Relaxed crystal structures

CaThO3 (Pnma), relaxed in r2SCAN:
{"group": "Pnma", "cell": {"a": 6.137, "b": 8.658, "c": 5.942}, "sites": [["Ca", "4c", 0.0433, 0.25, 0.9937], ["Th", "4b", 0, 0, 0.5], ["O", "4c", 0.4174, 0.25, 0.1373], ["O", "8d", 0.3173, 0.0732, 0.6793]]}

CaSc2ThO6 (Pmn21), relaxed in r2SCAN:
{"group": "Pmn2_1", "cell": {"a": 7.982, "b": 5.791, "c": 5.543}, "sites": [["Th", "2a", 0, 0.8165, 0.985], ["Ca", "2a", 0, 0.2992, 0.515], ["Sc", "4b", 0.2509, 0.7408, 0.5012], ["O", "2a", 0, 0.2037, 0.1092], ["O", "2a", 0, 0.7054, 0.3835], ["O", "4b", 0.1924, 0.0454, 0.7072], ["O", "4b", 0.1892, 0.5609, 0.8159]]}

CaSc2ThO6 (Pmc21), relaxed in r2SCAN:
{"group": "Pmc2_1", "cell": {"a": 8.02, "b": 5.584, "c": 5.742}, "sites": [["Th", "2a", 0, 0.735, 0.065], ["Ca", "2b", 0.5, 0.7473, 0.9677], ["Sc", "4c", 0.2621, 0.2411, 0.008], ["O", "2a", 0, 0.8617, 0.4688], ["O", "2b", 0.5, 0.6514, 0.5618], ["O", "4c", 0.1799, 0.4542, 0.3004], ["O", "4c", 0.2873, 0.0757, 0.6844]]}

CaSc2HfO6 (R3), relaxed in r2SCAN:
{"group": "R3", "cell": {"a": 5.473, "c": 14.337}, "sites": [["Ca", "3a", 0, 0, 0.143], ["Sc", "3a", 0, 0, 0.366], ["Sc", "3a", 0, 0, 0.6594], ["Hf", "3a", 0, 0, 0.8694], ["O", "9b", 0.322, 0.017, 0.2692], ["O", "9b", 0.7459, 0.0495, 0.7654]]}

CaSc2HfO6 (P21), relaxed in r2SCAN:
{"group": "P2_1", "cell": {"a": 5.353, "b": 5.629, "c": 7.907, "beta": 90.33}, "sites": [["Sc", "2a", 0.7422, 0.065, 0.0043], ["Ca", "2a", 0.7639, 0.9534, 0.4984], ["Hf", "2a", 0.2451, 0.0071, 0.2479], ["Sc", "2a", 0.2479, 0.0077, 0.7534], ["O", "2a", 0.8986, 0.4337, -0.0009], ["O", "2a", 0.6511, 0.5504, 0.5033], ["O", "2a", 0.4294, 0.3189, 0.1667], ["O", "2a", 0.4391, 0.3211, 0.8317], ["O", "2a", 0.073, 0.6915, 0.2989], ["O", "2a", 0.0808, 0.6838, 0.7119]]}

CaSc2ZrO6 (R3), relaxed in r2SCAN:
{"group": "R3", "cell": {"a": 5.477, "c": 14.455}, "sites": [["Ca", "3a", 0, 0, 0.135], ["Zr", "3a", 0, 0, 0.3549], ["Sc", "3a", 0, 0, 0.6485], ["Sc", "3a", 0, 0, 0.8596], ["O", "9b", 0.3147, 0.0102, 0.259], ["O", "9b", 0.743, 0.0497, 0.7538]]}

Ca3Lu2Hf3O12 (P1), relaxed in r2SCAN:
{"group": "P1", "cell": {"a": 5.777, "b": 8.008, "c": 5.531, "alpha": 90.12, "beta": 89.96, "gamma": 90.36}, "sites": [["Ca", "1a", 0.052, 0.25, 0.986], ["Ca", "1a", 0.4552, 0.7545, 0.4886], ["Ca", "1a", 0.9499, 0.753, 0.0093], ["Lu", "1a", 0.5702, 0.247, 0.5209], ["Lu", "1a", 0.0057, 0.0047, 0.4967], ["Hf", "1a", 0.4967, 0.0064, 0.0027], ["Hf", "1a", 0.0084, 0.5056, 0.4942], ["Hf", "1a", 0.503, 0.506, 0.0013], ["O", "1a", 0.4595, 0.2616, 0.1336], ["O", "1a", 0.0547, 0.7468, 0.611], ["O", "1a", 0.5444, 0.757, 0.8967], ["O", "1a", 0.9405, 0.2652, 0.3837], ["O", "1a", 0.316, 0.081, 0.6928], ["O", "1a", 0.1842, 0.9566, 0.1615], ["O", "1a", 0.7098, 0.5679, 0.2939], ["O", "1a", 0.7921, 0.444, 0.7882], ["O", "1a", 0.672, 0.9637, 0.3144], ["O", "1a", 0.7804, 0.0813, 0.7989], ["O", "1a", 0.3156, 0.44, 0.6844], ["O", "1a", 0.2036, 0.5622, 0.1885]]}

Ca3Y2Hf3O12 (P1), relaxed in r2SCAN:
{"group": "P1", "cell": {"a": 5.803, "b": 8.068, "c": 5.573, "alpha": 90.05, "beta": 89.92, "gamma": 90.77}, "sites": [["Ca", "1a", 0.052, 0.25, 0.986], ["Ca", "1a", 0.4562, 0.7497, 0.4923], ["Ca", "1a", 0.954, 0.7465, 0.0066], ["Y", "1a", 0.5658, 0.2487, 0.5209], ["Y", "1a", 0.0026, 0.0033, 0.4974], ["Hf", "1a", 0.4942, 0.0054, 0.0038], ["Hf", "1a", 0.0088, 0.5061, 0.4962], ["Hf", "1a", 0.5033, 0.5068, 0.0037], ["O", "1a", 0.4573, 0.2635, 0.1271], ["O", "1a", 0.0575, 0.7445, 0.6135], ["O", "1a", 0.5468, 0.7582, 0.8997], ["O", "1a", 0.9442, 0.2684, 0.3843], ["O", "1a", 0.3109, 0.0837, 0.7022], ["O", "1a", 0.1784, 0.9556, 0.1552], ["O", "1a", 0.7112, 0.5673, 0.2959], ["O", "1a", 0.7936, 0.4488, 0.7916], ["O", "1a", 0.6569, 0.9682, 0.322], ["O", "1a", 0.7764, 0.0839, 0.8046], ["O", "1a", 0.3124, 0.4457, 0.6913], ["O", "1a", 0.209, 0.5642, 0.1959]]}

CaSc2ThO6 (P21/m), relaxed in r2SCAN:
{"group": "P2_1/m", "cell": {"a": 5.768, "b": 8.02, "c": 5.555, "beta": 89.6}, "sites": [["Th", "2e", 0.061, 0.25, 0.9834], ["Ca", "2e", 0.5479, 0.25, 0.5146], ["Sc", "2c", 0, 0, 0.5], ["Sc", "2b", 0.5, 0, 0], ["O", "2e", 0.4516, 0.25, 0.1126], ["O", "2e", 0.9556, 0.25, 0.3869], ["O", "4f", 0.2899, 0.067, 0.7094], ["O", "4f", 0.8103, 0.0528, 0.8126]]}
